Relaxed structures from a DFT study of these cases:
- the reaction Al(dmae)* + F* + Hdmae(g) → Al(dmae)2* + HF(g) (dmae = 2-dimethylaminoethoxide) at a top Al atom (originally bonded to 6 F) on α-AlF3(01-12) at its sixfold site
- the reaction Al(dmae)2* + F* → Al vacancy + AlF(dmae)2(g) (dmae = 2-dimethylaminoethoxide) at a top Al atom (originally bonded to 6 F) on α-AlF3(01-12) at its sixfold site
- the reaction Al* + 3 F* → Al vacancy + AlF3(g) at a top Al atom (originally bonded to 6 F) on α-AlF3(01-12) at its sixfold site
- the reaction Al* + 3 F* + 2 Hdmae(g) → Al vacancy + AlF(dmae)2(g) + 2 HF(g) (dmae = 2-dimethylaminoethoxide) at a top Al atom (originally bonded to 6 F) on α-AlF3(01-12) at its sixfold site
- the vacancy left by removing a top Al atom (originally bonded to 6 F) and 3 F on α-AlF3(01-12) at its sixfold site
- the etch reaction AlF3(s) + 2 Hdmae(g) → AlF(dmae)2(g) + 2 HF(g) (dmae = 2-dimethylaminoethoxide) of bulk AlF3 (R-3c)
- a top Al atom (originally bonded to 6 F) carrying 1 dmae (the surface has 1 F fewer; dmae = 2-dimethylaminoethoxide) on α-AlF3(01-12) at its sixfold site
- a top Al atom (originally bonded to 6 F) carrying 2 dmae (the surface has 2 F fewer; dmae = 2-dimethylaminoethoxide) on α-AlF3(01-12) at its sixfold site

They can include metastable forms and reference structures, such as a clean host or a free molecule. Learned potentials proposed many of the starting structures, and made any amorphous part.

A slab (Al48C4F143H10NO), relaxed in r2SCAN+rVV10 with the first 56 atoms held:
207
Lattice="13.872 0 0 0.5614 13.8607 0 0 0 30" pbc="T T F"
F 6.68 0.451 6
F 13.616 0.451 6.001
F 3.353 3.916 6
F 10.285 3.914 6.001
F 6.958 7.379 6.001
F 13.898 7.383 6
F 3.633 10.847 6
F 10.57 10.849 6
F 1.965 0.369 7.363
F 8.901 0.369 7.363
F 3.991 1.794 7.396
F 10.927 1.794 7.397
F 5.574 3.834 7.363
F 12.509 3.834 7.362
F 0.663 5.26 7.395
F 7.6 5.259 7.396
F 2.246 7.3 7.363
F 9.181 7.299 7.362
F 4.272 8.725 7.396
F 11.207 8.725 7.395
F 5.854 10.765 7.363
F 12.791 10.765 7.363
F 0.944 12.19 7.396
F 7.88 12.19 7.396
Al 0.153 0.141 7.579
Al 7.089 0.141 7.579
Al 3.762 3.606 7.579
Al 10.697 3.606 7.58
Al 0.434 7.072 7.579
Al 7.37 7.071 7.579
Al 4.042 10.536 7.579
Al 10.978 10.537 7.579
Al 3.605 0.18 7.966
Al 10.541 0.18 7.967
Al 0.277 3.646 7.966
Al 7.214 3.645 7.967
Al 3.886 7.111 7.966
Al 10.822 7.111 7.965
Al 0.559 10.576 7.966
Al 7.494 10.576 7.966
F 6.93 1.913 8.076
F 13.866 1.913 8.076
F 2.002 3.298 8.083
F 8.938 3.297 8.086
F 3.603 5.378 8.076
F 10.539 5.378 8.075
F 5.611 6.763 8.085
F 12.546 6.763 8.082
F 7.211 8.843 8.075
F 14.147 8.843 8.077
F 2.283 10.227 8.084
F 9.219 10.228 8.083
F 3.883 12.308 8.076
F 10.819 12.308 8.077
F 5.891 13.693 8.084
F 12.827 13.693 8.084
F 4.142 3.334 9.412
F 0.814 6.803 9.42
F 7.748 6.806 9.421
F 4.421 10.267 9.423
F 11.359 10.267 9.417
F 1.098 13.73 9.421
F 8.031 13.731 9.42
F 11.047 3.37 9.484
F 3.29 0.604 9.614
F 10.232 0.6 9.618
F 6.929 4.082 9.615
F 13.842 4.068 9.614
F 3.564 7.541 9.612
F 10.506 7.515 9.617
F 7.175 11.002 9.613
F 14.117 10.998 9.616
F 5.46 0.596 10.868
F 12.4 0.591 10.874
F 0.69 2.009 10.884
F 7.609 2.017 10.87
F 2.13 4.06 10.869
F 4.272 5.484 10.863
F 5.73 7.532 10.863
F 12.672 7.527 10.868
F 0.945 8.943 10.883
F 7.878 8.951 10.874
F 2.409 10.988 10.878
F 9.343 10.996 10.869
F 4.556 12.409 10.877
F 11.497 12.408 10.876
F 9.081 4.077 10.987
F 11.211 5.476 10.967
Al 0.277 0.274 11.134
Al 7.215 0.279 11.133
Al 3.882 3.741 11.121
Al 0.547 7.202 11.134
Al 7.482 7.21 11.134
Al 4.162 10.67 11.138
Al 11.096 10.673 11.129
Al 3.748 0.278 11.344
Al 0.419 3.741 11.346
Al 7.356 3.749 11.345
Al 10.831 3.736 11.275
Al 4.02 7.21 11.342
Al 0.695 10.671 11.349
Al 7.631 10.678 11.346
Al 10.685 0.277 11.355
Al 10.955 7.209 11.351
F 3.498 2.041 11.611
F 10.427 2.018 11.645
F 5.595 3.42 11.581
F 12.567 3.385 11.615
F 7.087 5.516 11.613
F 14.042 5.506 11.612
F 2.267 6.887 11.61
F 9.195 6.902 11.619
F 3.774 8.973 11.616
F 10.705 8.979 11.597
F 5.877 10.353 11.614
F 12.814 10.35 11.612
F 7.381 12.439 11.612
F 14.326 12.434 11.616
F 2.556 13.81 11.613
F 9.489 13.805 11.61
F 3.576 4.215 12.847
F 6.897 0.74 12.867
F 13.836 0.736 12.872
F 7.15 7.691 12.863
F 14.11 7.663 12.876
F 3.852 11.136 12.877
F 10.784 11.136 12.864
F 10.662 4.11 13.043
F 0.795 3.492 13.077
F 7.695 3.456 13.054
F 4.409 6.935 13.064
F 11.364 6.991 13.062
F 1.088 10.388 13.069
F 8.021 10.402 13.067
F 11.651 13.845 13.072
F 4.711 13.857 13.06
F 5.727 4.132 14.343
F 2.138 0.608 14.394
F 9.056 0.633 14.387
F 4.321 2.134 14.387
F 11.252 2.107 14.447
F 7.866 5.632 14.404
F 2.392 7.566 14.406
F 9.313 7.624 14.376
F 4.539 9.07 14.42
F 11.494 9.087 14.41
F 6.007 11.026 14.421
F 12.949 11.029 14.409
F 1.23 12.522 14.394
F 8.163 12.536 14.403
Al 0.391 0.394 14.506
Al 7.318 0.415 14.513
Al 4.009 3.872 14.482
F 0.946 5.611 14.46
Al 0.647 7.347 14.522
Al 7.577 7.364 14.503
Al 4.264 10.808 14.523
Al 11.201 10.816 14.507
F 12.72 4.109 14.641
Al 3.902 0.393 14.894
Al 10.816 0.403 14.907
Al 0.615 3.847 14.918
Al 10.953 3.826 14.895
Al 7.463 3.867 14.857
Al 4.153 7.317 14.903
Al 11.073 7.345 14.868
Al 0.836 10.787 14.904
Al 7.775 10.797 14.907
F 2.402 3.5 15.022
F 9.203 3.527 15.011
F 5.693 0.066 15.094
F 12.648 0.08 15.133
F 0.305 2.037 15.119
F 7.151 2.055 15.123
F 3.852 5.511 15.114
F 10.706 5.596 15.053
F 5.954 7.029 15.093
F 12.889 7.028 15.106
F 0.528 8.99 15.14
F 7.446 9.001 15.137
F 2.636 10.486 15.102
F 9.575 10.484 15.09
F 11.081 12.45 15.113
F 4.142 12.453 15.133
F 7.111 4.286 16.439
F 3.601 0.829 16.472
O 10.399 0.791 16.53
F 3.851 7.717 16.489
F 10.777 7.767 16.462
F 0.542 11.22 16.486
F 7.497 11.221 16.492
F 0.576 4.187 16.558
H 12.748 2.376 16.729
N 11.093 3.658 16.983
H 12.717 5.036 17.097
H 9.218 2.712 17.332
C 11.929 2.483 17.433
H 9.194 4.48 17.417
H 11.101 5.752 17.356
C 11.737 4.893 17.537
C 11.183 1.167 17.616
C 9.766 3.59 17.658
H 11.954 0.417 17.85
H 12.38 2.742 18.397
H 10.543 1.229 18.503
H 11.858 4.766 18.615
H 9.92 3.551 18.739

A slab (Al48C4F143H10NO), relaxed in r2SCAN+rVV10 with the first 56 atoms held:
207
Lattice="13.872 0 0 0.5614 13.8607 0 0 0 30" pbc="T T F"
F 6.68 0.451 6
F 13.616 0.451 6.001
F 3.353 3.916 6
F 10.285 3.914 6.001
F 6.958 7.379 6.001
F 13.898 7.383 6
F 3.633 10.847 6
F 10.57 10.849 6
F 1.965 0.369 7.363
F 8.901 0.369 7.363
F 3.991 1.794 7.396
F 10.927 1.794 7.397
F 5.574 3.834 7.363
F 12.509 3.834 7.362
F 0.663 5.26 7.395
F 7.6 5.259 7.396
F 2.246 7.3 7.363
F 9.181 7.299 7.362
F 4.272 8.725 7.396
F 11.207 8.725 7.395
F 5.854 10.765 7.363
F 12.791 10.765 7.363
F 0.944 12.19 7.396
F 7.88 12.19 7.396
Al 0.153 0.141 7.579
Al 7.089 0.141 7.579
Al 3.762 3.606 7.579
Al 10.697 3.606 7.58
Al 0.434 7.072 7.579
Al 7.37 7.071 7.579
Al 4.042 10.536 7.579
Al 10.978 10.537 7.579
Al 3.605 0.18 7.966
Al 10.541 0.18 7.967
Al 0.277 3.646 7.966
Al 7.214 3.645 7.967
Al 3.886 7.111 7.966
Al 10.822 7.111 7.965
Al 0.559 10.576 7.966
Al 7.494 10.576 7.966
F 6.93 1.913 8.076
F 13.866 1.913 8.076
F 2.002 3.298 8.083
F 8.938 3.297 8.086
F 3.603 5.378 8.076
F 10.539 5.378 8.075
F 5.611 6.763 8.085
F 12.546 6.763 8.082
F 7.211 8.843 8.075
F 14.147 8.843 8.077
F 2.283 10.227 8.084
F 9.219 10.228 8.083
F 3.883 12.308 8.076
F 10.819 12.308 8.077
F 5.891 13.693 8.084
F 12.827 13.693 8.084
F 4.143 3.336 9.419
F 11.074 3.34 9.42
F 0.817 6.799 9.412
F 7.746 6.803 9.423
F 4.424 10.269 9.426
F 11.358 10.27 9.42
F 8.023 13.734 9.418
F 1.055 13.762 9.485
F 3.319 0.602 9.618
F 10.28 0.605 9.625
F 6.888 4.074 9.611
F 13.824 4.053 9.612
F 3.573 7.536 9.616
F 10.501 7.535 9.612
F 7.176 11 9.613
F 14.12 11.001 9.615
F 2.125 4.058 10.849
F 5.468 0.605 10.911
F 7.599 2.019 10.871
F 9.054 4.068 10.857
F 4.271 5.48 10.881
F 11.203 5.483 10.877
F 5.735 7.527 10.882
F 12.668 7.527 10.861
F 0.954 8.942 10.866
F 7.882 8.944 10.874
F 2.419 10.99 10.873
F 9.346 10.99 10.866
F 4.592 12.404 10.896
F 11.506 12.411 10.897
F 12.41 0.603 11.048
F 0.663 2.004 10.952
Al 7.217 0.274 11.134
Al 3.872 3.738 11.131
Al 10.805 3.742 11.132
Al 0.55 7.205 11.12
Al 7.488 7.207 11.138
Al 4.166 10.672 11.144
Al 11.102 10.672 11.135
Al 0.297 0.264 11.276
Al 0.408 3.74 11.334
Al 7.344 3.747 11.341
Al 10.957 7.21 11.346
Al 0.702 10.67 11.344
Al 7.633 10.674 11.342
Al 3.755 0.275 11.357
Al 10.68 0.28 11.375
Al 4.021 7.209 11.351
F 3.493 2.04 11.616
F 10.407 2.05 11.613
F 5.591 3.423 11.609
F 12.52 3.431 11.61
F 7.097 5.51 11.614
F 14.032 5.509 11.586
F 2.267 6.885 11.609
F 9.203 6.887 11.613
F 3.775 8.972 11.621
F 10.709 8.97 11.61
F 5.88 10.342 11.616
F 12.819 10.332 11.604
F 7.382 12.436 11.613
F 14.322 12.408 11.649
F 2.596 13.767 11.598
F 9.485 13.803 11.571
F 14.105 7.67 12.847
F 6.981 0.743 12.882
F 3.555 4.207 12.867
F 10.467 4.214 12.861
F 7.186 7.674 12.879
F 3.847 11.135 12.891
F 10.767 11.121 12.866
F 0.182 0.624 13.044
F 0.829 3.512 13.035
F 4.124 0.017 13.093
F 10.916 0.012 13.109
F 7.736 3.48 13.059
F 4.412 6.934 13.073
F 11.342 6.934 13.069
F 1.127 10.389 13.06
F 8.017 10.383 13.058
F 12.633 4.155 14.328
F 0.963 5.608 14.336
F 12.941 11.033 14.291
F 4.28 2.153 14.424
F 11.182 2.156 14.447
F 5.714 4.121 14.39
F 7.865 5.612 14.421
F 2.4 7.556 14.418
F 9.337 7.562 14.444
F 4.532 9.07 14.422
F 11.506 9.058 14.426
F 6.003 11.013 14.422
F 8.198 12.522 14.353
Al 7.339 0.397 14.536
Al 3.971 3.885 14.511
Al 10.898 3.885 14.499
Al 0.655 7.326 14.483
Al 7.591 7.349 14.527
Al 4.251 10.806 14.539
Al 11.207 10.793 14.504
F 2.184 0.654 14.644
F 1.272 12.48 14.59
F 9.061 0.626 14.686
Al 0.526 3.893 14.825
F 12.584 0.01 14.912
Al 0.433 0.386 14.901
Al 3.944 0.397 14.93
Al 7.469 3.86 14.896
Al 4.16 7.323 14.913
Al 11.109 7.314 14.915
Al 0.802 10.756 14.873
Al 7.783 10.792 14.887
Al 10.843 0.368 14.968
F 0.16 2.154 15.01
F 5.726 0.026 15.055
F 7.141 2.062 15.094
F 2.339 3.563 15.092
F 9.268 3.562 15.089
F 3.849 5.523 15.136
F 10.774 5.519 15.139
F 5.961 7.026 15.1
F 12.91 6.981 15.077
F 0.515 8.959 15.062
F 7.46 8.994 15.137
F 9.574 10.447 15.071
F 2.626 10.471 15.155
F 4.164 12.449 15.169
F 11.069 12.404 15.163
F 0.211 4.361 16.404
F 7.168 4.258 16.484
F 3.872 7.734 16.501
F 10.848 7.726 16.505
F 14.161 10.966 16.459
F 7.512 11.251 16.464
F 3.892 0.828 16.55
O 10.811 0.732 16.652
H 12.384 2.062 16.88
N 0.493 0.35 16.99
H 2.029 1.797 17.162
H 1.609 12.165 17.194
H 2.971 13.338 17.192
H 13.211 13.003 17.279
C 11.923 1.189 17.368
H 0.393 2.458 17.376
C 1.956 13.137 17.514
C 13.008 0.114 17.618
C 1.04 1.613 17.572
H 11.574 1.544 18.343
H 1.935 13.172 18.606
H 13.201 0.033 18.693
H 1.134 1.478 18.653

A slab (Al48C4F143H10NO), relaxed in r2SCAN+rVV10 with the first 56 atoms held:
207
Lattice="13.872 0 0 0.5614 13.8607 0 0 0 30" pbc="T T F"
F 6.68 0.451 6
F 13.616 0.451 6.001
F 3.353 3.916 6
F 10.285 3.914 6.001
F 6.958 7.379 6.001
F 13.898 7.383 6
F 3.633 10.847 6
F 10.57 10.849 6
F 1.965 0.369 7.363
F 8.901 0.369 7.363
F 3.991 1.794 7.396
F 10.927 1.794 7.397
F 5.574 3.834 7.363
F 12.509 3.834 7.362
F 0.663 5.26 7.395
F 7.6 5.259 7.396
F 2.246 7.3 7.363
F 9.181 7.299 7.362
F 4.272 8.725 7.396
F 11.207 8.725 7.395
F 5.854 10.765 7.363
F 12.791 10.765 7.363
F 0.944 12.19 7.396
F 7.88 12.19 7.396
Al 0.153 0.141 7.579
Al 7.089 0.141 7.579
Al 3.762 3.606 7.579
Al 10.697 3.606 7.58
Al 0.434 7.072 7.579
Al 7.37 7.071 7.579
Al 4.042 10.536 7.579
Al 10.978 10.537 7.579
Al 3.605 0.18 7.966
Al 10.541 0.18 7.967
Al 0.277 3.646 7.966
Al 7.214 3.645 7.967
Al 3.886 7.111 7.966
Al 10.822 7.111 7.965
Al 0.559 10.576 7.966
Al 7.494 10.576 7.966
F 6.93 1.913 8.076
F 13.866 1.913 8.076
F 2.002 3.298 8.083
F 8.938 3.297 8.086
F 3.603 5.378 8.076
F 10.539 5.378 8.075
F 5.611 6.763 8.085
F 12.546 6.763 8.082
F 7.211 8.843 8.075
F 14.147 8.843 8.077
F 2.283 10.227 8.084
F 9.219 10.228 8.083
F 3.883 12.308 8.076
F 10.819 12.308 8.077
F 5.891 13.693 8.084
F 12.827 13.693 8.084
F 4.144 3.338 9.415
F 0.817 6.805 9.419
F 7.747 6.807 9.425
F 4.42 10.269 9.425
F 11.359 10.26 9.415
F 1.096 13.732 9.425
F 8.024 13.731 9.414
F 11.046 3.368 9.484
F 3.28 0.605 9.612
F 10.236 0.604 9.613
F 6.934 4.078 9.619
F 13.844 4.072 9.612
F 3.57 7.54 9.614
F 10.506 7.508 9.619
F 7.177 10.996 9.615
F 14.117 11.005 9.615
F 5.448 0.594 10.852
F 12.4 0.594 10.868
F 0.691 2.011 10.879
F 7.607 2.015 10.878
F 2.136 4.068 10.873
F 4.275 5.489 10.871
F 5.734 7.534 10.877
F 12.671 7.523 10.863
F 7.88 8.948 10.886
F 0.949 8.952 10.872
F 2.41 10.996 10.883
F 9.343 10.989 10.87
F 4.552 12.412 10.879
F 11.497 12.399 10.864
F 9.083 4.069 11
F 11.212 5.468 10.97
Al 0.271 0.28 11.142
Al 7.205 0.276 11.128
Al 3.886 3.745 11.125
Al 0.549 7.21 11.13
Al 7.486 7.207 11.139
Al 4.162 10.674 11.14
Al 11.097 10.666 11.127
Al 3.739 0.282 11.342
Al 10.683 0.266 11.346
Al 0.423 3.743 11.339
Al 10.835 3.726 11.274
Al 4.021 7.215 11.348
Al 0.695 10.679 11.35
Al 7.357 3.745 11.354
Al 10.958 7.202 11.354
Al 7.632 10.677 11.351
F 3.496 2.047 11.61
F 10.43 2.008 11.646
F 5.598 3.421 11.589
F 12.573 3.384 11.612
F 7.09 5.513 11.617
F 14.043 5.51 11.606
F 2.268 6.894 11.613
F 9.199 6.896 11.622
F 3.772 8.978 11.618
F 10.709 8.97 11.598
F 12.815 10.348 11.611
F 5.877 10.352 11.616
F 7.375 12.436 11.609
F 14.32 12.441 11.621
F 2.548 13.818 11.619
F 9.483 13.789 11.573
F 6.843 0.729 12.851
F 13.827 0.752 12.892
F 3.599 4.221 12.859
F 7.168 7.681 12.875
F 14.109 7.705 12.859
F 3.858 11.14 12.881
F 10.782 11.119 12.862
F 10.671 4.092 13.042
F 11.691 13.818 13.047
F 4.119 0.001 13.062
F 0.813 3.462 13.061
F 7.679 3.458 13.073
F 4.41 6.949 13.072
F 11.363 6.979 13.07
F 1.087 10.415 13.074
F 8.021 10.416 13.076
F 9.044 0.64 14.089
F 0.967 5.627 14.266
F 2.107 0.613 14.443
F 4.299 2.138 14.37
F 11.252 2.077 14.442
F 7.862 5.619 14.419
F 2.402 7.58 14.433
F 9.326 7.591 14.424
F 4.54 9.082 14.44
F 11.491 9.067 14.426
F 6.01 11.036 14.432
F 12.938 11.019 14.422
F 1.168 12.554 14.439
Al 0.345 0.436 14.544
Al 7.341 0.419 14.484
Al 4.01 3.875 14.498
F 5.737 4.107 14.455
Al 0.659 7.35 14.495
Al 7.587 7.354 14.516
Al 4.265 10.821 14.53
Al 11.195 10.798 14.506
F 8.184 12.54 14.452
F 12.731 4.097 14.603
Al 3.898 0.402 14.893
Al 10.721 0.398 14.856
Al 10.984 3.79 14.883
Al 0.629 3.909 14.869
Al 7.497 3.855 14.886
Al 4.161 7.326 14.916
Al 11.098 7.315 14.886
Al 0.826 10.795 14.914
Al 7.775 10.796 14.923
F 2.398 3.516 15.04
F 9.24 3.528 15.013
F 5.7 0.087 15.064
F 7.211 2.037 15.143
F 3.851 5.52 15.114
F 10.752 5.558 15.068
F 5.96 7.026 15.1
F 12.92 6.998 15.094
F 0.525 8.991 15.123
F 7.453 8.996 15.134
F 2.63 10.51 15.1
F 9.576 10.472 15.103
F 11.066 12.447 15.079
F 4.146 12.464 15.142
F 12.585 0.132 15.181
F 0.301 2.093 15.163
O 9.959 0.745 16.352
F 0.593 4.511 16.442
F 3.633 0.848 16.476
F 7.251 4.254 16.495
F 3.874 7.716 16.508
F 10.84 7.716 16.489
F 0.535 11.192 16.506
F 7.492 11.192 16.514
H 12.385 1.73 16.944
N 11.162 3.468 16.991
H 13.253 3.265 17.211
H 12.134 5.348 17.184
H 9.061 3.235 17.252
C 12.358 2.7 17.43
H 10.379 5.39 17.471
C 9.956 1.291 17.625
C 11.291 4.818 17.62
C 9.974 2.812 17.661
H 9.034 1 18.145
H 10.778 0.888 18.228
H 12.303 2.551 18.511
H 10.019 3.097 18.719
H 11.468 4.694 18.69

A slab (Al48C4F143H10NO), relaxed in r2SCAN+rVV10 with the first 56 atoms held:
207
Lattice="13.872 0 0 0.5614 13.8607 0 0 0 30" pbc="T T F"
F 6.68 0.451 6
F 13.616 0.451 6.001
F 3.353 3.916 6
F 10.285 3.914 6.001
F 6.958 7.379 6.001
F 13.898 7.383 6
F 3.633 10.847 6
F 10.57 10.849 6
F 1.965 0.369 7.363
F 8.901 0.369 7.363
F 3.991 1.794 7.396
F 10.927 1.794 7.397
F 5.574 3.834 7.363
F 12.509 3.834 7.362
F 0.663 5.26 7.395
F 7.6 5.259 7.396
F 2.246 7.3 7.363
F 9.181 7.299 7.362
F 4.272 8.725 7.396
F 11.207 8.725 7.395
F 5.854 10.765 7.363
F 12.791 10.765 7.363
F 0.944 12.19 7.396
F 7.88 12.19 7.396
Al 0.153 0.141 7.579
Al 7.089 0.141 7.579
Al 3.762 3.606 7.579
Al 10.697 3.606 7.58
Al 0.434 7.072 7.579
Al 7.37 7.071 7.579
Al 4.042 10.536 7.579
Al 10.978 10.537 7.579
Al 3.605 0.18 7.966
Al 10.541 0.18 7.967
Al 0.277 3.646 7.966
Al 7.214 3.645 7.967
Al 3.886 7.111 7.966
Al 10.822 7.111 7.965
Al 0.559 10.576 7.966
Al 7.494 10.576 7.966
F 6.93 1.913 8.076
F 13.866 1.913 8.076
F 2.002 3.298 8.083
F 8.938 3.297 8.086
F 3.603 5.378 8.076
F 10.539 5.378 8.075
F 5.611 6.763 8.085
F 12.546 6.763 8.082
F 7.211 8.843 8.075
F 14.147 8.843 8.077
F 2.283 10.227 8.084
F 9.219 10.228 8.083
F 3.883 12.308 8.076
F 10.819 12.308 8.077
F 5.891 13.693 8.084
F 12.827 13.693 8.084
F 4.143 3.338 9.417
F 0.815 6.805 9.422
F 7.744 6.81 9.424
F 4.423 10.272 9.424
F 11.361 10.26 9.411
F 1.097 13.725 9.42
F 8.027 13.731 9.419
F 11.049 3.361 9.471
F 3.297 0.604 9.617
F 10.228 0.593 9.617
F 6.923 4.079 9.616
F 13.85 4.07 9.614
F 3.571 7.541 9.614
F 10.508 7.515 9.618
F 7.171 11.004 9.612
F 14.117 11.003 9.615
F 5.464 0.603 10.891
F 12.394 0.576 10.887
F 0.69 2.004 10.863
F 7.607 2.017 10.876
F 2.139 4.067 10.866
F 4.276 5.49 10.877
F 11.21 5.47 10.949
F 5.732 7.54 10.878
F 12.673 7.524 10.868
F 0.948 8.947 10.878
F 7.876 8.953 10.877
F 2.413 10.998 10.873
F 9.34 10.993 10.864
F 4.559 12.416 10.885
F 11.494 12.398 10.859
F 9.074 4.066 10.968
Al 0.277 0.276 11.13
Al 7.216 0.28 11.13
Al 3.882 3.747 11.132
Al 0.548 7.201 11.139
Al 7.485 7.212 11.141
Al 4.161 10.676 11.138
Al 11.096 10.665 11.118
Al 10.83 3.727 11.252
Al 4.02 7.216 11.349
Al 0.699 10.673 11.344
Al 7.628 10.679 11.342
Al 3.746 0.286 11.35
Al 10.679 0.262 11.353
Al 0.427 3.736 11.353
Al 7.352 3.754 11.351
Al 10.959 7.2 11.356
F 3.494 2.045 11.616
F 10.429 2.004 11.628
F 5.594 3.421 11.586
F 12.568 3.379 11.602
F 7.087 5.521 11.614
F 14.046 5.503 11.617
F 2.269 6.893 11.613
F 9.197 6.901 11.618
F 3.771 8.982 11.616
F 10.708 8.976 11.595
F 5.875 10.359 11.619
F 12.816 10.352 11.61
F 7.378 12.442 11.612
F 14.329 12.436 11.619
F 2.556 13.813 11.619
F 9.483 13.796 11.606
F 10.772 11.137 12.849
F 13.829 0.749 12.866
F 6.951 0.751 12.881
F 3.595 4.214 12.87
F 7.165 7.694 12.878
F 14.115 7.687 12.872
F 3.855 11.147 12.881
F 10.614 4.101 12.997
F 4.155 0.012 13.07
F 0.868 3.444 13.052
F 7.658 3.482 13.069
F 4.405 6.951 13.073
F 11.365 6.983 13.063
F 1.115 10.407 13.064
F 8.007 10.395 13.068
F 11.566 13.776 13.079
F 11.133 1.992 14.327
F 12.736 4.087 14.33
F 12.959 11.034 14.339
F 8.14 12.537 14.336
F 2.136 0.654 14.382
F 4.292 2.147 14.414
F 0.961 5.621 14.371
F 7.843 5.64 14.446
F 2.391 7.592 14.433
F 9.32 7.616 14.396
F 4.524 9.09 14.411
F 11.509 9.071 14.397
F 1.239 12.555 14.408
Al 0.399 0.436 14.498
Al 7.286 0.406 14.531
Al 3.976 3.891 14.523
F 5.713 4.129 14.475
Al 0.647 7.345 14.519
Al 7.588 7.374 14.523
Al 4.251 10.822 14.53
Al 11.222 10.784 14.469
F 6.002 11.031 14.481
F 9.045 0.558 14.731
Al 11.009 3.807 14.806
Al 3.883 0.412 14.899
Al 10.856 0.372 14.937
Al 0.547 3.878 14.9
Al 7.488 3.878 14.899
Al 4.15 7.337 14.913
Al 11.09 7.309 14.9
Al 0.831 10.8 14.887
Al 7.786 10.803 14.895
F 9.219 3.533 14.987
F 5.676 0.061 15.117
F 12.639 0.071 15.089
F 7.137 2.049 15.113
F 2.365 3.537 15.076
F 3.834 5.543 15.127
F 10.747 5.581 15.056
F 12.906 7.026 15.111
F 5.954 7.064 15.101
F 0.522 9.009 15.125
F 2.624 10.511 15.13
F 9.596 10.508 15.069
F 11.141 12.429 15.122
F 4.122 12.471 15.124
F 0.264 2.049 15.154
F 7.467 9.021 15.161
O 11.438 3.357 16.422
F 3.58 0.813 16.487
F 7.243 4.212 16.519
F 0.398 4.331 16.491
F 3.877 7.762 16.5
F 10.799 7.8 16.47
F 0.459 11.26 16.454
F 7.595 11.304 16.479
H 9.018 1.909 16.725
N 10.648 0.585 16.995
H 9.495 13.153 17.068
H 12.552 1.453 17.338
C 9.848 1.807 17.42
H 11.045 12.363 17.416
C 10.638 3.108 17.519
H 13.049 13.529 17.511
C 10.465 13.271 17.55
C 11.968 0.608 17.697
H 9.883 3.891 17.691
H 9.427 1.594 18.407
H 11.264 3.084 18.42
H 10.307 13.425 18.618
H 11.799 0.711 18.77
